Relaxed structures from a DFT study of these cases:
- a Si dangling bond (backed by three C) with added F near the interface of SiO2 on the polar faces of 4H-SiC (model 2)
- a Si dangling bond (backed by three C) near the interface of SiO2 on the polar faces of 4H-SiC (model 2)

They can include metastable forms and reference structures, such as a clean host or a free molecule. Learned potentials proposed many of the starting structures, and made any amorphous part.

A periodic cell (C91FH8O62Si119, net moment 1 μB), relaxed in r2SCAN:
281
Lattice="11.0972 0 0 -0.4268 11.089 0 -0.5752 0.4311 25.8088" pbc="T T T"
C 9.681 1.322 0.648
C 1.586 0.622 0.664
C 3.686 2.865 0.676
C 8.819 4.26 0.714
C 5.819 5.07 0.686
C 2.788 5.799 0.705
C 7.957 7.258 0.743
C 4.96 7.995 0.736
C 1.953 8.741 0.747
C 7.07 10.177 0.664
C 4.121 10.984 0.673
C 6.687 2.061 0.752
C 0.699 3.562 0.79
C -0.191 6.508 0.756
C 10.095 9.479 0.761
Si 6.25 0.356 1.349
Si 3.262 1.138 1.327
Si 0.282 1.827 1.335
Si 8.393 2.546 1.335
Si 5.396 3.309 1.301
Si 7.55 5.529 1.322
Si 4.505 6.289 1.334
Si 6.662 8.462 1.349
Si 3.672 9.23 1.288
Si 0.704 9.992 1.328
Si 8.806 10.703 1.288
Si 2.4 4.069 1.361
Si 10.507 4.782 1.391
Si 1.519 7.029 1.361
Si 9.65 7.759 1.36
C 6.247 0.348 3.233
C 3.262 1.113 3.219
C 0.271 1.828 3.229
C 8.39 2.564 3.231
C 5.397 3.315 3.195
C 2.404 4.05 3.235
C 7.539 5.527 3.212
C 4.527 6.271 3.226
C 1.536 7.026 3.236
C 9.657 7.755 3.247
C 6.678 8.487 3.228
C 3.675 9.254 3.191
C 0.696 9.989 3.224
C 8.79 10.708 3.199
C 10.515 4.791 3.268
Si 5.832 5.03 3.837
Si 4.961 8.018 3.834
Si 1.556 0.609 3.868
Si 9.662 1.334 3.857
Si 6.675 2.082 3.853
Si 3.694 2.833 3.868
Si 0.701 3.554 3.879
Si 8.806 4.292 3.871
Si 2.808 5.778 3.856
Si -0.16 6.526 3.881
Si 7.953 7.252 3.868
Si 1.974 8.752 3.858
Si 10.086 9.483 3.852
Si 7.101 10.206 3.859
Si 4.107 10.96 3.857
C 9.665 1.343 5.746
C 6.671 2.077 5.743
C 5.874 4.98 5.683
C 2.735 5.758 5.692
C 7.951 7.255 5.747
C 4.966 8.082 5.677
C 1.967 8.753 5.743
C 10.087 9.488 5.742
C 7.109 10.228 5.743
C 4.098 10.979 5.746
C 1.55 0.615 5.759
C 3.684 2.829 5.756
C 0.69 3.548 5.768
C 8.816 4.29 5.758
C -0.171 6.527 5.763
Si 10.942 0.114 6.393
Si 7.961 0.86 6.372
Si 4.961 1.604 6.396
Si 1.988 2.334 6.405
Si 10.092 3.06 6.4
Si 7.111 3.796 6.381
Si 4.114 4.578 6.402
Si 1.102 5.28 6.39
Si 9.232 6.02 6.386
Si 6.217 6.753 6.378
Si 3.255 7.487 6.378
Si 0.272 8.251 6.39
Si 8.384 8.978 6.369
Si 5.39 9.744 6.353
Si 2.4 10.463 6.394
F 4.528 6.266 7.016
C 5.384 9.729 8.248
C 7.957 0.881 8.258
C 4.967 1.59 8.301
C 1.972 2.33 8.309
C 10.089 3.07 8.302
C 7.1 3.812 8.294
C 1.121 5.286 8.303
C 9.262 6.009 8.272
C 6.313 6.782 8.307
C 3.177 7.552 8.303
C 0.256 8.255 8.293
C 8.389 8.994 8.255
C 2.391 10.479 8.298
C -0.59 11.208 8.295
C 4.09 4.486 8.351
Si 7.099 10.244 8.836
Si 1.536 0.617 8.934
Si 9.655 1.354 8.928
Si 6.673 2.095 8.927
Si 0.696 3.569 8.94
Si 8.805 4.302 8.93
Si 5.814 5.046 8.944
Si -0.148 6.525 8.932
Si 8.002 7.252 8.873
Si 4.931 7.994 8.864
Si 1.947 8.765 8.946
Si 10.076 9.484 8.916
Si 4.111 10.952 8.911
Si 3.676 2.803 8.966
Si 2.819 5.789 8.953
C 7.999 7.236 10.717
C 4.923 7.977 10.719
C 7.106 10.249 10.683
C 1.536 0.615 10.832
C 9.655 1.348 10.831
C 6.681 2.089 10.835
C 0.695 3.571 10.84
C 8.802 4.303 10.833
C -0.147 6.53 10.84
C 1.97 8.757 10.835
C 10.082 9.475 10.815
C 4.118 10.95 10.806
C 3.682 2.816 10.856
C 5.811 5.043 10.853
C 2.822 5.793 10.867
Si 6.671 8.487 11.134
Si 6.267 0.344 11.421
Si 7.524 5.563 11.441
Si 9.644 7.747 11.45
Si 3.702 9.216 11.434
Si 8.781 10.698 11.42
Si 3.255 1.089 11.452
Si 0.256 1.855 11.485
Si 8.386 2.579 11.496
Si 5.394 3.307 11.492
Si 2.402 4.063 11.491
Si 10.506 4.806 11.47
Si 4.534 6.288 11.49
Si 1.553 7.048 11.505
Si 0.692 9.975 11.464
C 6.665 8.478 12.86
C 6.295 0.314 13.333
C 3.264 1.078 13.334
C 7.505 5.594 13.34
C 3.752 9.211 13.342
C 8.763 10.662 13.319
C 0.239 1.864 13.411
C 8.398 2.58 13.441
C 5.403 3.285 13.415
C 2.406 4.068 13.393
C 10.494 4.819 13.362
C 1.552 7.086 13.429
C 9.608 7.745 13.38
C 0.697 9.97 13.359
C 4.545 6.299 13.482
Si 1.537 0.617 13.948
Si 7.777 7.427 13.876
Si 5.201 8.066 13.9
Si 10.071 9.456 13.902
Si 7.043 9.974 13.856
Si 4.161 10.946 13.877
Si 9.644 1.263 14.024
Si 6.699 2.022 14.012
Si 3.671 2.794 13.977
Si 0.676 3.607 14.019
Si 8.779 4.368 13.986
Si 5.838 5.036 13.986
Si -0.182 6.548 13.987
Si 2.046 8.834 14.047
Si 2.799 5.811 14.063
C 6.68 8.505 15.18
H 1.499 0.626 15.414
O 9.968 9.428 15.532
O 4.258 10.896 15.507
O 6.764 1.886 15.645
O 3.595 2.677 15.603
O 8.626 4.518 15.628
O 6.015 5.033 15.622
O -0.059 6.414 15.625
O 9.713 0.912 15.656
O 0.682 3.869 15.664
O 2.5 5.755 15.706
O 2.227 9.234 15.684
Si 1.006 5.362 16.287
H 6.698 8.519 16.265
Si 3.174 10.278 16.537
Si 9.589 10.631 16.516
Si 7.329 4.826 16.559
Si 3.568 2.045 17.08
O 2.923 0.535 17.183
Si 6.591 2.127 17.234
O 7.548 6.093 17.515
O 8.323 10.213 17.46
O -0.248 10.804 17.506
O 7.054 3.624 17.58
O 5.062 1.923 17.663
O 4.033 9.551 17.686
O 0.834 5.475 17.884
O 2.768 3.105 18.01
O 7.505 1.228 18.18
O 5.793 7.723 18.456
Si 7.924 11.101 18.766
O 0.739 1.836 18.873
Si 6.912 6.649 18.887
Si 4.49 8.572 18.862
Si 0.171 0.373 18.973
O 3.283 7.544 19.085
Si 1.923 2.784 19.353
O 9.731 0.456 19.483
Si 0.544 5.408 19.479
O 8.102 7.464 19.588
O 6.34 5.498 19.904
O 10.109 5.774 19.881
O -0.498 8.364 19.926
O 7.058 10.383 19.912
O 1.089 3.993 20.002
O 0.683 10.655 20.02
O 3.778 5.234 20.296
Si 9.505 7.226 20.312
O 4.763 9.327 20.274
O 5.304 0.796 20.356
O 2.924 2.113 20.421
O 1.412 6.441 20.364
Si 2.994 6.641 20.379
Si 5.692 10.557 20.756
Si 5.23 4.836 20.894
Si 0.2 9.435 20.936
Si 4.356 1.857 21.11
O 5.234 3.227 21.07
O 3.498 7.381 21.719
O 1.403 8.856 21.823
O 9.179 7.454 21.89
O 10.143 9.902 21.98
O 6.024 10.623 22.344
O 5.382 5.427 22.401
O 3.997 1.206 22.555
Si 2.707 8.416 22.657
Si 9.35 8.778 22.817
O 3.551 9.72 23.09
O 8.005 9.406 23.408
Si 6.997 10.65 23.632
Si 3.101 11.181 23.619
O 8.141 1.008 23.762
Si 5.505 4.701 23.834
O 1.485 11.059 23.857
O 4.579 3.37 24.021
O 7.019 4.186 23.952
O 2.699 4.936 24.045
O 2.439 7.635 24.042
O -0.424 1.141 24.076
O 1.89 2.493 24.11
O 10.232 8.309 24.09
O 9.367 3.375 24.194
O 0.444 6.022 24.22
O 8.955 6.013 24.197
Si 1.091 1.158 24.613
Si 9.285 1.805 24.59
Si 3.069 3.467 24.64
Si 8.39 4.58 24.682
Si 1.987 6.224 24.68
Si 10.251 6.829 24.739
O 4.153 0.557 25.045
O 5.222 5.769 25.04
O 6.235 10.391 25.04
H 6.114 2.429 25.469
H 0.116 4.011 25.505
H 7.366 7.716 25.455
H 4.42 8.41 25.45
H 1.337 9.162 25.463
H 9.546 9.868 25.479

A periodic cell (C91FH8O62Si119, net moment 1 μB), relaxed in r2SCAN:
281
Lattice="11.0972 0 0 -0.4268 11.089 0 -0.5752 0.4311 25.8088" pbc="T T T"
C 1.615 0.64 0.645
C 9.71 1.332 0.644
C 3.721 2.871 0.66
C 8.85 4.27 0.713
C 5.855 5.075 0.671
C 2.822 5.803 0.681
C -0.159 6.516 0.741
C 7.991 7.263 0.748
C 5 8.006 0.711
C 1.988 8.753 0.729
C 10.12 9.486 0.74
C 7.101 10.191 0.671
C 4.153 10.996 0.663
C 6.718 2.073 0.75
C 0.725 3.571 0.776
Si 6.283 0.366 1.341
Si 3.294 1.145 1.311
Si 0.312 1.838 1.327
Si 8.426 2.555 1.332
Si 5.43 3.319 1.292
Si 2.43 4.068 1.33
Si 7.581 5.534 1.321
Si 4.546 6.296 1.291
Si 1.553 7.033 1.33
Si 6.699 8.472 1.339
Si 3.716 9.241 1.258
Si 0.727 10.01 1.286
Si 8.839 10.711 1.282
Si 10.539 4.792 1.384
Si 9.688 7.767 1.351
C 6.28 0.365 3.228
C 3.295 1.123 3.209
C 0.304 1.845 3.226
C 8.423 2.577 3.228
C 5.429 3.335 3.198
C 2.433 4.043 3.202
C 7.565 5.535 3.221
C 4.569 6.281 3.185
C 1.58 7.03 3.207
C 9.701 7.765 3.242
C 6.716 8.498 3.227
C 3.722 9.264 3.166
C 0.711 10.021 3.173
C 8.825 10.719 3.196
C 10.548 4.806 3.264
Si 6.708 2.099 3.848
Si 5.851 5.051 3.836
Si 2.858 5.757 3.775
Si 5.004 8.017 3.791
Si 1.985 8.797 3.753
Si 10.122 9.498 3.841
Si 7.136 10.226 3.849
Si 4.141 10.975 3.838
Si 1.586 0.625 3.855
Si 9.696 1.348 3.854
Si 3.725 2.841 3.855
Si 0.733 3.57 3.874
Si 8.839 4.303 3.869
Si -0.113 6.538 3.874
Si 7.997 7.263 3.856
C 2.871 5.742 5.626
C 1.989 8.806 5.606
C 9.706 1.359 5.742
C 6.701 2.106 5.74
C 5.849 5.046 5.728
C 8.001 7.264 5.737
C 4.995 8.011 5.707
C 10.139 9.495 5.739
C 7.143 10.233 5.73
C 4.138 10.98 5.728
C 1.591 0.622 5.755
C 3.721 2.843 5.757
C 0.743 3.579 5.772
C 8.844 4.308 5.756
C -0.09 6.538 5.765
Si 3.246 7.511 5.968
Si 6.288 6.759 6.347
Si 5.422 9.758 6.34
Si -0.118 0.127 6.393
Si 7.994 0.885 6.365
Si 4.998 1.611 6.393
Si 2.016 2.342 6.408
Si 10.131 3.084 6.4
Si 7.132 3.827 6.394
Si 4.143 4.577 6.386
Si 1.194 5.307 6.412
Si 9.298 6.029 6.382
Si 0.335 8.27 6.392
Si 8.432 8.998 6.362
Si 2.442 10.467 6.378
F 2.713 7.372 7.465
C 8.007 0.917 8.245
C 6.351 6.731 8.215
C 8.446 8.996 8.246
C 5.459 9.807 8.204
C 4.99 1.615 8.302
C 2.011 2.333 8.313
C 10.141 3.095 8.302
C 7.126 3.833 8.301
C 4.133 4.598 8.31
C 1.243 5.328 8.35
C 9.336 6.014 8.262
C 0.384 8.263 8.328
C 2.447 10.436 8.3
C -0.551 11.214 8.294
Si 8.054 7.237 8.834
Si 7.167 10.283 8.823
Si 1.574 0.599 8.942
Si 9.698 1.372 8.924
Si 6.702 2.107 8.926
Si 3.705 2.85 8.947
Si 8.844 4.312 8.928
Si 5.839 5.063 8.934
Si -0.075 6.534 8.946
Si 5.324 8.1 8.912
Si 10.145 9.48 8.924
Si 4.143 10.961 8.912
Si 0.749 3.588 8.959
Si 2.085 8.758 9.133
Si 2.937 5.814 9.163
C 3.655 7.609 9.396
C 8.003 7.201 10.679
C 4.445 7.835 10.749
C 7.094 10.289 10.665
C 1.518 0.612 10.847
C 9.644 1.346 10.824
C 6.664 2.092 10.831
C 8.79 4.296 10.829
C 10.048 9.478 10.818
C 4.096 10.928 10.816
C 3.668 2.819 10.851
C 0.668 3.549 10.858
C 5.777 5.055 10.854
C -0.149 6.523 10.855
Si 6.648 8.48 10.932
C 2.754 5.683 11.027
C 1.86 8.8 10.981
Si 6.24 0.345 11.414
Si 7.502 5.549 11.425
Si 9.628 7.737 11.431
Si 8.753 10.699 11.403
Si 3.238 1.085 11.454
Si 0.228 1.844 11.49
Si 8.37 2.57 11.487
Si 5.376 3.304 11.493
Si 10.49 4.798 11.476
Si 0.614 10 11.53
Si 2.348 3.994 11.566
Si 4.442 6.192 11.62
Si 1.518 7.034 11.588
Si 3.574 9.247 11.551
C 6.509 8.429 12.697
C 6.244 0.304 13.326
C 3.224 1.068 13.344
C 7.458 5.572 13.324
C 8.7 10.638 13.293
C 0.185 1.844 13.419
C 8.358 2.566 13.433
C 5.364 3.27 13.422
C 10.459 4.806 13.368
C 9.548 7.732 13.356
C 3.683 9.217 13.421
C 0.623 9.98 13.427
C 2.349 4.019 13.46
C 1.498 7.076 13.505
C 4.487 6.256 13.561
Si 6.969 9.934 13.74
Si 7.695 7.417 13.759
Si 5.132 8.045 13.864
Si 9.994 9.44 13.91
Si 4.119 10.948 13.914
Si 1.49 0.623 13.981
Si 9.585 1.236 14.015
Si 6.664 2.008 14.014
Si 3.635 2.773 14.007
Si 8.744 4.355 13.974
Si 5.805 5.01 14.016
Si -0.249 6.534 14.013
Si 0.614 3.577 14.053
Si 2.732 5.774 14.127
Si 1.975 8.838 14.116
C 6.646 8.49 15.049
H 1.486 0.681 15.447
O 9.863 9.382 15.538
O 4.223 10.916 15.544
O 9.648 0.878 15.645
O 6.728 1.88 15.649
O 3.594 2.661 15.631
O 8.613 4.503 15.615
O 6.007 4.996 15.646
O 0.59 3.838 15.698
O -0.145 6.387 15.653
O 2.175 9.253 15.748
O 2.418 5.714 15.764
H 6.714 8.518 16.131
Si 0.913 5.33 16.32
Si 9.53 10.604 16.513
Si 7.334 4.807 16.566
Si 3.145 10.292 16.58
Si 3.557 2.057 17.114
O 2.907 0.55 17.238
Si 6.579 2.121 17.243
O 7.55 6.086 17.506
O 8.286 10.183 17.481
O -0.287 10.803 17.475
O 7.09 3.603 17.592
O 5.052 1.957 17.698
O 4.017 9.561 17.717
O 0.746 5.439 17.917
O 2.749 3.125 18.03
O 7.469 1.195 18.186
O 5.794 7.728 18.435
Si 7.906 11.087 18.78
Si 0.155 0.368 18.944
O 0.727 1.832 18.862
Si 6.906 6.647 18.87
Si 4.492 8.564 18.871
O 3.291 7.526 19.09
Si 1.905 2.777 19.366
O 9.721 0.457 19.471
Si 0.512 5.383 19.519
O 8.093 7.452 19.587
O 6.321 5.492 19.875
O 10.086 5.754 19.95
O -0.506 8.342 19.93
O 7.067 10.372 19.945
O 1.069 3.972 20.042
O 0.674 10.637 19.974
O 3.765 5.213 20.305
Si 9.486 7.22 20.331
O 4.777 9.299 20.292
O 5.295 0.769 20.355
O 2.915 2.091 20.417
O 1.406 6.428 20.365
Si 2.988 6.624 20.38
Si 5.692 10.542 20.774
Si 5.229 4.822 20.877
Si 0.204 9.429 20.912
O 5.236 3.213 21.045
Si 4.354 1.845 21.096
O 3.496 7.365 21.72
O 1.421 8.868 21.793
O 9.149 7.477 21.899
O 10.162 9.909 21.966
O 5.41 5.414 22.381
O 6.029 10.627 22.36
O 4.006 1.212 22.55
Si 2.714 8.421 22.64
Si 9.365 8.798 22.816
O 3.561 9.723 23.079
O 8.037 9.44 23.427
Si 7.013 10.671 23.64
Si 3.117 11.185 23.611
O 8.153 1.032 23.762
Si 5.539 4.7 23.817
O 1.501 11.068 23.848
O 7.052 4.185 23.942
O 4.612 3.371 24.007
O 2.734 4.944 24.026
O 2.439 7.647 24.029
O -0.405 1.15 24.065
O 1.913 2.509 24.092
O -0.833 8.314 24.073
O 9.4 3.389 24.193
O 0.465 6.015 24.207
O 8.975 6.023 24.192
Si 1.113 1.175 24.596
Si 9.308 1.817 24.585
Si 3.101 3.471 24.621
Si 8.417 4.589 24.678
Si 2.01 6.226 24.657
Si 10.277 6.834 24.724
O 4.173 0.572 25.031
O 5.264 5.772 25.022
O 6.254 10.408 25.045
H 4.474 8.43 25.425
H 1.378 9.171 25.445
H 6.144 2.443 25.467
H 0.128 4.018 25.491
H 7.399 7.716 25.46
H 9.544 9.87 25.458

A periodic cell (C91FH8O62Si119, charge -1), relaxed in r2SCAN:
281
Lattice="11.0972 0 0 -0.4268 11.089 0 -0.5752 0.4311 25.8088" pbc="T T T"
C 1.586 0.622 0.668
C 9.68 1.319 0.651
C 3.687 2.866 0.68
C 8.819 4.259 0.717
C 5.819 5.07 0.695
C 2.789 5.799 0.709
C 7.957 7.256 0.747
C 4.96 7.996 0.741
C 7.07 10.178 0.676
C 4.12 10.986 0.683
C 6.686 2.061 0.755
C 0.699 3.561 0.793
C -0.19 6.508 0.76
C 1.955 8.741 0.751
C 10.097 9.478 0.765
Si 3.264 1.136 1.334
Si 0.282 1.826 1.341
Si 8.392 2.544 1.341
Si 5.399 3.308 1.308
Si 7.551 5.529 1.329
Si 4.509 6.289 1.342
Si 3.675 9.23 1.296
Si 0.705 9.99 1.335
Si 8.806 10.698 1.296
Si 6.251 0.353 1.354
Si 2.401 4.068 1.368
Si 10.508 4.78 1.397
Si 1.522 7.029 1.367
Si 9.65 7.758 1.367
Si 6.663 8.46 1.356
C 6.245 0.349 3.237
C 3.261 1.114 3.224
C 0.269 1.829 3.232
C 8.388 2.565 3.233
C 5.396 3.316 3.199
C 2.403 4.052 3.239
C 7.538 5.527 3.216
C 4.527 6.273 3.231
C 1.536 7.027 3.24
C 6.678 8.487 3.232
C 3.675 9.255 3.196
C 0.694 9.99 3.228
C 8.789 10.708 3.204
C 10.514 4.792 3.27
C 9.656 7.756 3.25
Si 5.829 5.032 3.842
Si 4.958 8.021 3.839
Si 1.553 0.611 3.872
Si 9.66 1.335 3.861
Si 6.672 2.083 3.856
Si 3.692 2.836 3.872
Si 0.699 3.556 3.882
Si 8.804 4.293 3.875
Si 2.807 5.782 3.86
Si -0.161 6.529 3.885
Si 7.95 7.254 3.873
Si 1.973 8.755 3.862
Si 10.084 9.485 3.856
Si 7.097 10.208 3.863
Si 4.104 10.962 3.86
C 9.665 1.343 5.748
C 6.672 2.075 5.746
C 5.876 4.98 5.686
C 2.738 5.756 5.696
C 4.969 8.08 5.681
C 1.968 8.752 5.746
C 10.087 9.487 5.745
C 7.11 10.226 5.746
C 4.099 10.978 5.749
C 1.55 0.615 5.762
C 3.685 2.829 5.759
C 0.691 3.549 5.77
C 8.818 4.289 5.76
C -0.17 6.527 5.765
C 7.952 7.253 5.751
Si 10.94 0.116 6.391
Si 7.957 0.86 6.37
Si 4.959 1.605 6.393
Si 1.987 2.336 6.403
Si 10.091 3.063 6.397
Si 7.109 3.798 6.376
Si 4.112 4.582 6.399
Si 1.101 5.284 6.387
Si 9.23 6.023 6.383
Si 6.214 6.756 6.375
Si 3.254 7.49 6.378
Si 0.27 8.253 6.388
Si 8.381 8.979 6.368
Si 5.386 9.745 6.351
Si 2.398 10.465 6.392
F 4.526 6.267 7.018
C 5.384 9.729 8.25
C 7.958 0.879 8.258
C 4.967 1.589 8.302
C 1.973 2.33 8.31
C 10.09 3.069 8.302
C 7.1 3.812 8.294
C 1.122 5.287 8.304
C 9.263 6.009 8.272
C 6.312 6.782 8.31
C 3.178 7.552 8.307
C 0.255 8.255 8.295
C 8.389 8.993 8.257
C 2.391 10.479 8.299
C -0.589 11.208 8.296
C 4.09 4.487 8.353
Si 7.101 10.241 8.831
Si 1.539 0.615 8.928
Si 9.656 1.352 8.922
Si 6.675 2.093 8.92
Si 0.699 3.567 8.934
Si 8.807 4.3 8.923
Si 5.817 5.044 8.937
Si 2.823 5.787 8.947
Si -0.146 6.522 8.925
Si 8.003 7.249 8.868
Si 4.934 7.991 8.859
Si 1.949 8.763 8.941
Si 10.077 9.481 8.911
Si 4.113 10.95 8.904
Si 3.68 2.802 8.96
C 7.998 7.237 10.717
C 4.924 7.977 10.719
C 7.106 10.249 10.683
C 1.536 0.615 10.832
C 9.655 1.348 10.831
C 6.681 2.089 10.834
C 0.695 3.571 10.839
C 8.803 4.303 10.832
C -0.146 6.53 10.839
C 1.97 8.758 10.836
C 10.082 9.475 10.815
C 4.118 10.949 10.805
C 3.683 2.816 10.855
C 5.812 5.042 10.852
C 2.823 5.794 10.867
Si 6.673 8.485 11.13
Si 6.268 0.343 11.413
Si 3.256 1.088 11.444
Si 7.525 5.562 11.434
Si 9.645 7.746 11.443
Si 3.703 9.215 11.427
Si 8.782 10.697 11.414
Si 0.257 1.854 11.478
Si 8.387 2.579 11.489
Si 5.395 3.307 11.484
Si 2.404 4.062 11.484
Si 10.508 4.805 11.463
Si 4.536 6.287 11.482
Si 1.555 7.047 11.497
Si 0.693 9.974 11.458
C 6.666 8.478 12.858
C 6.296 0.314 13.33
C 3.265 1.078 13.331
C 7.506 5.593 13.339
C 3.752 9.211 13.341
C 8.764 10.662 13.318
C 0.24 1.864 13.41
C 8.398 2.58 13.44
C 5.403 3.285 13.413
C 2.406 4.068 13.391
C 10.496 4.819 13.36
C 1.553 7.085 13.428
C 9.609 7.745 13.379
C 0.698 9.97 13.358
C 4.547 6.298 13.483
Si 1.538 0.617 13.942
Si 7.778 7.427 13.87
Si 5.201 8.066 13.895
Si 10.072 9.456 13.896
Si 7.044 9.975 13.85
Si 4.162 10.947 13.869
Si 9.644 1.263 14.019
Si 6.699 2.022 14.004
Si 3.67 2.794 13.969
Si 0.677 3.607 14.013
Si 8.781 4.368 13.979
Si 5.839 5.035 13.981
Si -0.181 6.548 13.981
Si 2.046 8.833 14.041
Si 2.801 5.811 14.057
C 6.681 8.505 15.177
H 1.502 0.626 15.409
O 9.972 9.428 15.531
O 4.259 10.901 15.504
O 6.762 1.886 15.64
O 3.593 2.677 15.598
O 8.632 4.52 15.625
O 6.017 5.024 15.621
O -0.058 6.415 15.623
O 9.711 0.913 15.657
O 0.683 3.869 15.662
O 2.502 5.754 15.704
O 2.229 9.234 15.684
Si 1.007 5.362 16.279
H 6.698 8.52 16.262
Si 3.177 10.279 16.53
Si 9.59 10.631 16.511
Si 7.334 4.821 16.553
Si 3.567 2.048 17.072
O 2.928 0.536 17.186
Si 6.59 2.127 17.227
O 7.545 6.086 17.516
O 8.328 10.21 17.462
O -0.25 10.804 17.508
O 7.073 3.617 17.578
O 5.06 1.941 17.662
O 4.039 9.554 17.682
O 0.836 5.476 17.88
O 2.763 3.106 18.004
O 7.486 1.213 18.176
O 5.788 7.716 18.461
Si 7.921 11.099 18.764
O 0.738 1.837 18.875
Si 6.912 6.643 18.886
Si 4.491 8.576 18.86
Si 0.166 0.375 18.973
O 3.278 7.554 19.087
Si 1.925 2.784 19.349
O 9.725 0.468 19.478
Si 0.548 5.409 19.473
O 8.103 7.46 19.583
O 6.343 5.494 19.908
O 10.112 5.774 19.878
O -0.5 8.364 19.925
O 7.063 10.382 19.917
O 1.093 3.995 19.998
O 0.673 10.658 20.024
O 3.782 5.243 20.292
Si 9.505 7.225 20.311
O 4.767 9.33 20.271
O 5.309 0.798 20.358
O 2.926 2.11 20.413
O 1.413 6.442 20.361
Si 2.994 6.648 20.38
Si 5.696 10.559 20.761
Si 5.229 4.838 20.899
Si 0.195 9.435 20.94
Si 4.355 1.856 21.113
O 5.229 3.229 21.068
O 3.497 7.388 21.718
O 1.401 8.855 21.821
O 9.176 7.45 21.887
O 10.137 9.897 21.98
O 6.024 10.623 22.347
O 5.378 5.428 22.404
O 3.992 1.203 22.552
Si 2.704 8.417 22.662
Si 9.346 8.771 22.82
O 3.545 9.724 23.087
O 7.997 9.398 23.402
Si 6.997 10.648 23.641
Si 3.095 11.184 23.626
O 8.149 1.002 23.758
Si 5.503 4.703 23.841
O 7.019 4.192 23.948
O 1.479 11.061 23.853
O 4.576 3.371 24.017
O 2.697 4.936 24.048
O 2.439 7.632 24.041
O -0.423 1.145 24.078
O 1.892 2.492 24.111
O 10.23 8.304 24.088
O 9.36 3.372 24.193
O 0.446 6.025 24.221
O 8.959 6.009 24.198
Si 1.09 1.159 24.622
Si 9.285 1.803 24.599
Si 3.069 3.466 24.648
Si 8.388 4.579 24.69
Si 1.988 6.223 24.69
Si 10.252 6.826 24.748
O 4.146 0.559 25.046
O 5.218 5.77 25.043
O 6.236 10.392 25.042
H 6.112 2.428 25.472
H 0.116 4.011 25.508
H 7.366 7.715 25.46
H 4.421 8.411 25.456
H 1.337 9.164 25.467
H 9.546 9.87 25.483
